Relaxed surfaces of BaPt3Ag2 (P6/mmm)

Miller indices refer to the conventional cell with roughly a = 5.7 Å, c = 4.5 Å. A slab's termination, or an adsorbate's site, needn't be the most stable one. Unless it was free, the lattice is the bulk crystal's, which may come from another functional.

A (0001) slab (12 Ag, 6 Ba and 18 Pt atoms), relaxed in r2SCAN with the first 18 atoms held:
36
Lattice="5.571 0 0 0 9.6492 0 0 0 29.3286" pbc="T T F"
Ba 0 0 12.41
Ag 2.785 1.608 12.41
Ag 0 3.216 12.41
Ba 2.785 4.825 12.41
Ag 0 6.433 12.41
Ag 2.785 8.041 12.41
Pt 2.785 0 14.664
Pt 1.393 2.412 14.664
Pt 4.178 2.412 14.664
Pt 0 4.825 14.664
Pt 1.393 7.237 14.664
Pt 4.178 7.237 14.664
Ba 0 0 16.919
Ag 2.785 1.608 16.919
Ag 0 3.216 16.919
Ba 2.785 4.825 16.919
Ag 0 6.433 16.919
Ag 2.785 8.041 16.919
Ag 0 6.31 7.91
Ag 2.785 6.812 7.881
Ba 0 0.143 8.446
Pt 2.785 0.022 10.134
Pt 1.372 7.276 10.146
Pt 4.199 7.276 10.146
Pt 1.411 2.428 10.166
Pt 4.16 2.428 10.166
Pt 0 4.766 10.162
Pt 1.414 2.451 19.182
Pt 4.157 2.451 19.182
Pt 0 4.846 19.195
Pt 1.375 7.253 19.162
Pt 4.196 7.253 19.162
Pt 2.785 9.591 19.167
Ba 2.785 4.968 20.883
Ag 2.785 1.485 21.419
Ag 0 1.987 21.448

A (11-21) slab (20 Ag, 10 Ba and 30 Pt atoms), relaxed in r2SCAN:
60
Lattice="7.1674 0 0 -1.3444 14.2716 0 0 0 27.6492" pbc="T T F"
Pt -1.2 14.146 8.266
Ba 5.064 1.919 8.927
Ag 1.407 13.8 8.935
Ag -0.021 4.561 8.979
Ag 1.981 6.714 8.994
Ag -0.616 11.565 8.962
Ba 4.744 8.719 9.091
Pt 1.254 1.998 9.231
Pt 4.577 5.547 9.192
Pt 0.739 9.163 9.21
Pt 3.979 12.827 9.244
Pt 2.432 4.253 10.229
Pt 1.846 11.42 10.27
Ag 2.87 1.805 11.421
Ag 4.959 4.093 11.436
Ag 2.273 8.925 11.404
Ag 4.336 11.188 11.381
Pt 0.298 2.994 11.478
Pt 3.561 6.507 11.481
Pt -0.304 10.117 11.488
Ba -0.634 13.623 11.477
Pt 2.863 13.677 11.483
Ba 0.118 6.428 11.599
Pt 5.348 1.64 12.6
Pt 4.712 8.775 12.637
Pt 3.159 0.366 13.824
Ag 0.675 1.572 13.812
Ba 2.837 3.941 13.825
Pt 6.421 3.941 13.825
Ag 4.999 6.311 13.838
Pt 2.515 7.517 13.825
Ag 0.019 8.716 13.841
Ba 2.165 11.077 13.825
Pt 5.749 11.077 13.825
Ag 4.311 13.439 13.808
Pt 0.327 6.243 15.05
Pt -0.382 13.379 15.013
Ba 5.557 1.455 16.05
Pt 2.113 1.376 16.168
Ag 0.715 3.79 16.213
Pt 5.377 4.889 16.171
Ag 2.805 6.078 16.228
Pt 1.468 8.477 16.166
Ba 4.964 8.532 16.173
Pt 4.634 12.037 16.161
Ag 2.057 13.229 16.245
Ag -0.006 10.966 16.269
Pt 3.243 3.63 17.42
Pt 2.484 10.734 17.379
Pt 4.42 5.885 18.418
Pt 0.351 9.328 18.405
Pt 3.591 12.991 18.439
Pt 1.097 2.336 18.457
Ba -0.414 13.435 18.558
Ag 3.694 1.168 18.656
Ag 5.695 3.322 18.67
Ba 0.61 5.964 18.722
Ag 2.923 8.355 18.714
Ag 4.946 10.589 18.687
Pt 5.53 8.009 19.383

A (20-21) slab (20 Ag, 10 Ba and 30 Pt atoms), relaxed in r2SCAN:
60
Lattice="10.6009 0 0 -2.9277 10.7505 0 0 0 26.4354" pbc="T T F"
Ba 0.51 0.144 8.133
Ag 3.746 3.84 8.5
Ag 2.31 9.358 8.523
Pt 7.139 0.551 9.13
Pt 1.175 3.093 9.086
Pt 6.323 3.1 9.127
Pt 5.506 5.898 9.126
Pt 4.912 8.496 9.127
Pt -0.329 8.689 9.089
Ag 9.048 2.61 9.199
Ag 7.631 7.726 9.209
Ba 2.365 6.427 9.87
Ba 4.08 1.104 10.156
Ag 7.828 5.031 10.286
Ag 6.212 10.337 10.689
Pt 0.414 1.558 11.149
Pt -0.309 4.229 11.141
Pt -1.062 6.954 11.139
Pt -1.789 9.61 11.145
Pt 3.523 9.603 11.132
Pt 5.004 4.26 11.163
Ag 2.357 3.545 11.482
Ag 0.885 8.888 11.501
Ba 7.739 2.178 12.117
Ba 6.213 7.393 12.09
Ag 0.928 6.032 12.79
Ag 2.363 0.64 12.877
Pt 4.288 2.62 13.231
Pt 3.559 5.3 13.218
Pt 8.86 5.3 13.218
Pt 2.831 7.979 13.205
Pt 2.095 10.675 13.218
Pt 7.396 10.675 13.218
Ag 6.191 4.567 13.645
Ag 4.755 9.96 13.559
Ba 0.906 3.207 14.345
Ba -0.621 8.421 14.318
Ag 6.233 1.711 14.935
Ag 4.761 7.054 14.954
Pt 3.595 0.996 15.303
Pt 8.907 0.989 15.29
Pt 8.18 3.645 15.297
Pt 2.114 6.339 15.272
Pt 7.427 6.371 15.295
Pt 6.705 9.041 15.287
Ag 0.906 0.262 15.747
Ag -0.71 5.568 16.15
Ba 3.038 9.495 16.279
Ba 4.753 4.172 16.565
Ag -0.513 2.873 17.227
Ag -1.93 7.99 17.236
Pt 7.447 1.911 17.346
Pt 2.206 2.103 17.308
Pt 1.612 4.702 17.31
Pt 0.796 7.5 17.308
Pt 5.943 7.507 17.349
Pt -0.02 10.048 17.305
Ag 4.808 1.242 17.913
Ag 3.372 6.759 17.935
Ba 6.609 10.455 18.302

A (10-10) slab (12 Ag, 6 Ba and 18 Pt atoms), relaxed in r2SCAN:
36
Lattice="5.571 0 0 0 9.019 0 0 0 30.2738" pbc="T T F"
Ba 0 8.098 7.824
Pt 2.785 6.832 8.091
Ag 2.785 4.456 9.403
Ag 2.785 0.157 9.464
Pt 1.43 6.828 10.43
Pt 4.141 6.828 10.43
Pt 1.447 2.288 10.486
Pt 4.124 2.288 10.486
Ag 0 4.549 10.695
Ag 0 0.062 11.016
Ba 2.785 0.065 12.743
Ba 2.785 4.558 12.671
Pt 0 6.803 12.723
Pt 0 2.325 12.768
Ag 0 0.054 14.344
Ag 0 4.569 14.321
Pt 1.405 2.311 15.134
Pt 4.166 2.311 15.134
Pt 1.381 6.821 15.14
Pt 4.19 6.821 15.14
Ag 2.785 4.563 15.93
Ag 2.785 0.059 15.953
Ba 0 4.575 17.531
Pt 2.785 6.834 17.506
Ba 0 0.049 17.603
Pt 2.785 2.293 17.551
Ag 2.785 4.572 19.258
Ag 2.785 0.04 19.579
Pt 1.355 2.318 19.844
Pt 4.216 2.318 19.844
Pt 1.338 6.798 19.787
Pt 4.233 6.798 19.787
Ag 0 4.667 20.81
Ag 0 8.965 20.871
Pt 0 2.322 22.183
Ba 2.785 3.588 22.45

A (21-32) slab (32 Ag, 16 Ba and 48 Pt atoms), relaxed in r2SCAN:
96
Lattice="7.1674 0 0 2.9858 23.8538 0 0 0 27.143" pbc="T T F"
Ba 6.618 0.422 8.103
Pt 6.536 23.757 8.08
Ag 3.575 14.296 8.29
Ag 2.293 2.333 8.366
Ag 4.315 4.485 8.718
Pt 8.339 15.494 8.722
Ag 5.774 16.463 8.712
Pt 6.88 3.489 8.772
Pt 4.154 9.203 8.931
Pt 5.597 21.333 8.853
Ba 6.412 7.064 9.243
Ba 7.821 19.058 9.158
Pt 4.579 18.975 9.423
Pt 3.037 6.945 9.513
Ag 1.54 9.421 9.647
Ag 3.032 21.281 9.706
Ag 3.529 11.682 9.867
Pt 1.886 4.532 10.037
Pt 3.357 16.498 9.959
Pt 7.695 22.413 10.072
Pt 6.135 10.307 10.169
Ag 5.061 23.62 10.282
Ba 5.855 13.914 10.684
Pt 2.257 13.967 10.704
Pt 0.744 2.086 10.817
Ba 4.171 2.184 10.987
Ag 7.997 16.38 11.186
Ag 6.538 4.454 11.268
Pt 8.311 11.515 11.388
Pt 5.48 17.442 11.416
Pt 9.775 23.473 11.449
Pt 4.022 5.522 11.509
Ag 2.913 18.642 11.575
Ag 1.461 6.664 11.736
Pt 8.722 20.963 12.091
Pt 7.294 9.001 12.182
Ba 3.558 9.135 12.165
Ba 5.083 20.992 12.172
Ag 5.866 11.357 12.665
Ag 7.301 23.282 12.674
Pt 3.348 12.531 12.764
Pt 7.621 18.551 12.793
Pt 1.824 0.625 12.923
Pt 6.131 6.614 12.894
Ag 6.499 1.795 13.147
Ag 8.016 13.697 13.067
Ba 3.064 16.005 13.424
Pt 6.569 16.031 13.509
Pt 5.077 4.137 13.634
Ba 1.415 4.163 13.719
Ag 5.147 18.372 13.996
Ag 3.63 6.47 14.076
Pt 5.515 13.553 14.249
Pt 2.655 19.543 14.22
Pt 4.025 1.617 14.35
Pt 1.13 7.637 14.379
Ag 5.781 8.811 14.478
Ag 7.331 20.739 14.469
Ba 8.088 11.032 14.978
Pt 4.352 11.167 14.961
Ba 9.549 23.03 14.971
Pt 5.91 23.059 15.052
Ag 3.018 13.504 15.407
Ag 1.566 1.526 15.568
Pt 7.624 14.645 15.634
Pt 6.167 2.725 15.727
Pt 4.857 20.548 15.694
Pt 3.335 8.652 15.755
Ag 5.108 15.713 15.875
Ag 3.649 3.787 15.957
Ba 7.475 17.983 16.156
Pt 3.735 18.082 16.326
Pt 2.222 6.201 16.439
Ba 5.791 6.254 16.459
Ag 9.571 20.401 16.861
Pt 5.511 9.861 16.974
Pt 2.593 15.635 17.106
Pt 6.937 21.608 17.071
Pt 1.122 3.669 17.184
Ag 8.117 8.486 17.276
Ag 4.433 22.74 17.436
Ag 2.938 10.746 17.496
Pt 8.609 13.222 17.63
Pt 7.067 1.193 17.72
Ba 5.234 13.103 17.9
Ba 3.825 1.109 17.985
Pt 7.492 10.965 18.212
Pt 9.035 22.689 18.29
Ag 5.872 3.705 18.431
Pt 3.307 4.674 18.421
Ag 7.331 15.683 18.425
Pt 4.766 16.678 18.371
Ag 9.353 17.834 18.777
Ag 0.904 5.872 18.853
Ba 5.028 19.746 19.04
Pt 8.095 20.264 19.063

A (11-21) slab (10 Ag, 5 Ba and 15 Pt atoms), relaxed in r2SCAN with the first 12 atoms held:
30
Lattice="7.1674 0 0 0.6722 7.1358 0 0 0 26.4643" pbc="T T F"
Pt 3.173 2.888 11.455
Ba 0.672 0.612 12.64
Pt 4.256 0.612 12.64
Ag 5.675 2.99 12.64
Pt 1.008 4.18 12.64
Ag 3.509 5.369 12.64
Pt 6.011 5.471 13.825
Ag 5.675 0.816 15.01
Ba 3.509 3.194 15.01
Pt 7.093 3.194 15.01
Ag 1.344 5.573 15.01
Pt 3.846 6.762 15.01
Ag 7.621 4.924 7.815
Ag 5.617 7.126 7.815
Ba 3.252 2.96 7.913
Pt 6.359 2.468 8.014
Pt 3.054 6.099 8.014
Pt 0.247 0.224 9.114
Ag 2.806 0.482 10.202
Ag 0.744 2.748 10.202
Pt 5.335 1.552 10.31
Pt 2.045 5.166 10.31
Ba 5.76 5.243 10.407
Pt 0.958 0.872 16.27
Pt 5.998 2.313 17.253
Pt 2.865 5.755 17.253
Ag 3.408 1.091 17.526
Ag 1.406 3.291 17.526
Ba 6.293 5.728 17.51
Pt 4.017 3.657 18.219

A (10-11) slab (10 Ag, 5 Ba and 15 Pt atoms), relaxed in r2SCAN with the first 13 atoms held:
30
Lattice="5.571 0 0 2.7855 6.604 0 0 0 31.1742" pbc="T T F"
Ag 2.785 1.904 12.293
Pt 2.785 4.619 12.842
Ag 5.571 0.73 13.391
Pt 1.393 2.857 14.489
Pt 4.178 2.857 14.489
Ba 5.571 6.159 14.489
Ag 2.785 4.984 15.587
Pt 5.571 1.094 16.136
Ag 5.571 3.809 16.685
Ba 2.785 2.634 17.783
Pt 4.178 5.936 17.783
Pt 6.964 5.936 17.783
Ag 5.571 1.459 18.882
Ba 5.571 0.335 7.976
Pt 1.356 3.158 8.093
Pt 4.215 3.158 8.093
Ag 5.571 5.374 8.936
Pt 2.785 1.455 9.547
Ag 2.785 4.302 10.082
Pt 4.164 6.404 11.167
Pt 6.978 6.404 11.167
Ba 5.571 3.15 11.257
Pt 5.571 4.181 19.47
Ag 2.785 0.298 19.909
Pt 1.372 2.444 21.064
Pt 4.199 2.444 21.064
Ba 2.785 5.702 21.11
Pt 2.785 0.597 22.518
Ag 5.571 4.431 22.467
Ag 2.785 3.204 23.304

A (30-31) slab (28 Ag, 14 Ba and 42 Pt atoms), relaxed in r2SCAN:
84
Lattice="5.571 0 0 0 28.7262 0 0 0 26.4033" pbc="T T F"
Pt 2.785 2.042 8.133
Ba 0 4.052 8.547
Ag 2.785 8.935 8.511
Ag 0 23.28 8.519
Ag 2.785 28.075 8.542
Ag 0 13.748 8.683
Ba 2.785 19.223 8.767
Pt 1.443 25.639 8.844
Pt 4.128 25.639 8.844
Pt 1.333 11.264 8.857
Pt 4.238 11.264 8.857
Pt 2.785 6.397 9.513
Pt 0 20.74 9.497
Ag 2.785 13.417 9.677
Ag 0 27.775 9.709
Ba 0 8.582 10.116
Ag 0 18.017 10.096
Ag 2.785 3.755 10.204
Ba 2.785 23.141 10.223
Pt 1.403 1.312 10.272
Pt 4.167 1.312 10.272
Pt 1.339 15.63 10.3
Pt 4.232 15.63 10.3
Pt 2.785 10.603 10.99
Pt 0 24.989 11
Ba 0 12.716 11.629
Ag 2.785 17.537 11.6
Ba 2.785 27.169 11.614
Ag 0 3.196 11.694
Pt 1.394 5.558 11.733
Pt 4.177 5.558 11.733
Ag 2.785 7.958 11.719
Pt 1.379 19.889 11.726
Pt 4.192 19.889 11.726
Ag 0 22.302 11.734
Pt 0 0.501 12.429
Pt 2.785 14.812 12.427
Ba 2.785 2.665 13.247
Ag 0 7.435 13.177
Pt 1.393 9.808 13.202
Pt 4.178 9.808 13.202
Ag 2.785 12.182 13.226
Ba 0 16.952 13.156
Ag 2.785 21.765 13.178
Pt 1.393 24.172 13.202
Pt 4.178 24.172 13.202
Ag 0 26.578 13.225
Pt 0 4.804 13.976
Pt 2.785 19.116 13.974
Ag 0 11.659 14.684
Pt 1.392 14.059 14.671
Pt 4.179 14.059 14.671
Ag 2.785 16.421 14.709
Ag 2.785 26.041 14.669
Pt 1.406 28.454 14.677
Pt 4.165 28.454 14.677
Ag 0 2.08 14.804
Ba 2.785 6.901 14.774
Ba 0 21.174 14.789
Pt 0 9.014 15.413
Pt 2.785 23.354 15.404
Pt 1.447 3.987 16.103
Pt 4.124 3.987 16.103
Pt 1.382 18.304 16.131
Pt 4.189 18.304 16.131
Ag 0 15.862 16.199
Ba 0 25.202 16.18
Ag 2.785 1.6 16.307
Ba 2.785 11.035 16.288
Ag 0 6.2 16.726
Ag 2.785 20.568 16.694
Pt 0 13.22 16.89
Pt 2.785 27.603 16.906
Pt 1.452 8.353 17.547
Pt 4.119 8.353 17.547
Ba 0 0.394 17.636
Pt 1.343 22.704 17.56
Pt 4.228 22.704 17.56
Ag 2.785 5.869 17.721
Ag 0 10.682 17.892
Ba 2.785 15.565 17.857
Ag 0 20.268 17.861
Ag 2.785 25.063 17.885
Pt 0 17.575 18.27

A (10-10) slab (6 Ag, 3 Ba and 9 Pt atoms), relaxed in r2SCAN with the first 6 atoms held:
18
Lattice="4.5095 0 0 0 5.571 0 0 0 28.6656" pbc="T T F"
Pt 2.255 0 12.725
Ba 0 2.785 12.725
Ag 0 0 14.333
Pt 2.255 1.393 15.137
Pt 2.255 4.178 15.137
Ag 0 2.785 15.941
Ba 0 0 7.831
Pt 2.255 2.785 7.978
Ag 0 2.785 9.505
Pt 2.255 1.386 10.323
Pt 2.255 4.185 10.323
Ag 0 0 11.08
Pt 2.255 2.785 17.501
Ba 0 0 17.573
Ag 0 2.785 19.689
Pt 2.255 1.325 19.755
Pt 2.255 4.246 19.755
Ag 0 0 20.75

A (21-31) slab (14 Ag, 7 Ba and 21 Pt atoms), relaxed in r2SCAN with the first 14 atoms held:
42
Lattice="7.1674 0 0 3.5095 10.0031 0 0 0 27.0703" pbc="T T F"
Ag 7.84 3.83 11.845
Pt 5.338 2.675 12.126
Ag 2.837 1.519 12.408
Pt 3.173 4.21 12.972
Pt 4.928 9.211 12.972
Ba 8.512 9.211 12.972
Ag 3.509 6.901 13.535
Pt 8.176 5.745 13.817
Ag 5.675 4.59 14.099
Pt 4.256 2.279 14.662
Ba 7.84 2.279 14.662
Pt 6.011 7.28 14.662
Ag 6.347 9.971 15.226
Pt 3.846 8.816 15.507
Ba 7.232 0.226 7.998
Pt 6.931 9.976 8.075
Pt 5.189 4.944 8.264
Ag 5.701 7.591 8.308
Ag 7.793 5.447 8.818
Pt 3.184 6.47 8.911
Ba 2.954 3.184 9.474
Pt 8.186 8.069 9.592
Pt 6.376 3.114 9.657
Ag 4.982 0.764 10.171
Pt 5.987 9.571 10.491
Ag 3.485 8.477 10.715
Pt 7.517 1.154 11.223
Pt 9.216 6.14 11.31
Ba 5.729 6.195 11.279
Ag 8.457 7.677 15.826
Ba 3.472 5.28 16.24
Pt 5.295 0.354 16.347
Pt 7.105 5.349 16.287
Pt 3.087 1.987 17.065
Ag 5.684 2.89 17.222
Ag 0.562 0.875 17.616
Pt 8.312 3.55 17.905
Pt 9.956 8.457 17.928
Ba 6.065 8.195 18.088
Pt 6.231 5.065 18.746
Ag 8.817 6.125 18.783
Ag 3.69 3.941 19.042

A (21-32) slab (16 Ag, 8 Ba and 24 Pt atoms), relaxed in r2SCAN with the first 19 atoms held:
48
Lattice="7.1674 0 0 1.4929 11.9269 0 0 0 26.6703" pbc="T T F"
Ag 6.495 4.391 11.208
Pt 3.994 5.557 11.445
Pt 8.324 11.52 11.445
Ag 1.493 6.723 11.681
Ba 3.658 9.054 12.154
Pt 7.242 9.054 12.154
Ag 5.823 11.385 12.626
Pt 1.829 0.624 12.863
Pt 6.159 6.587 12.863
Ag 6.495 1.789 13.099
Ba 1.493 4.12 13.571
Pt 5.077 4.12 13.571
Ag 3.658 6.452 14.044
Pt 3.994 1.654 14.28
Pt 1.157 7.617 14.28
Ag 5.823 8.783 14.517
Pt 4.404 11.114 14.989
Ba 7.988 11.114 14.989
Ag 1.493 1.518 15.462
Ba 6.655 0.365 8.086
Pt 5.079 11.824 8.072
Ag 2.306 2.344 8.304
Pt 6.9 3.474 8.712
Ag 4.322 4.496 8.696
Pt 4.126 9.38 8.839
Ba 6.348 7.117 9.256
Pt 3.096 7.02 9.426
Ag 1.566 9.317 9.739
Pt 1.879 4.56 9.989
Pt 6.231 10.451 10.063
Ag 3.583 11.668 10.245
Pt 0.754 2.067 10.76
Ba 4.178 2.161 10.9
Pt 6.14 2.744 15.67
Pt 3.331 8.624 15.724
Ag 3.626 3.805 15.891
Pt 2.211 6.19 16.38
Ba 5.831 6.192 16.397
Pt 5.494 9.807 17.01
Pt 1.116 3.683 17.123
Ag 8.105 8.476 17.215
Ag 2.919 10.714 17.473
Pt 7.106 1.261 17.653
Ba 3.702 1.185 17.96
Pt 7.479 10.933 18.217
Ag 5.877 3.69 18.426
Pt 3.321 4.657 18.367
Ag 0.932 5.879 18.812

A (20-21) slab (10 Ag, 5 Ba and 15 Pt atoms), relaxed in r2SCAN with the first 11 atoms held:
30
Lattice="5.571 0 0 2.7855 10.2284 0 0 0 25.7264" pbc="T T F"
Ba 2.785 1.701 11.445
Ag 5.571 6.436 12.154
Pt 5.571 3.689 12.509
Pt 4.178 8.803 12.509
Pt 6.964 8.803 12.509
Ag 5.571 0.942 12.863
Ba 2.785 5.677 13.572
Ag 2.785 0.183 14.281
Pt 1.393 2.551 14.636
Pt 4.178 2.551 14.636
Pt 5.571 7.665 14.636
Ag 2.786 8.582 7.868
Pt 2.786 5.859 8.44
Pt 1.467 0.605 8.47
Pt 4.106 0.604 8.47
Ag 2.787 3.099 8.549
Ba 5.572 7.868 9.218
Ag 5.571 2.608 9.59
Pt 1.397 4.785 10.458
Pt 4.176 4.786 10.457
Pt 2.786 9.905 10.47
Ag 2.786 7.188 10.771
Ag 5.571 4.877 15.085
Ba 2.785 9.325 15.62
Ag 2.786 4.208 16.461
Pt 2.785 1.394 16.714
Pt 4.139 6.599 16.665
Pt 7.002 6.598 16.665
Ag 5.571 8.938 17.294
Ba 5.572 2.754 17.616
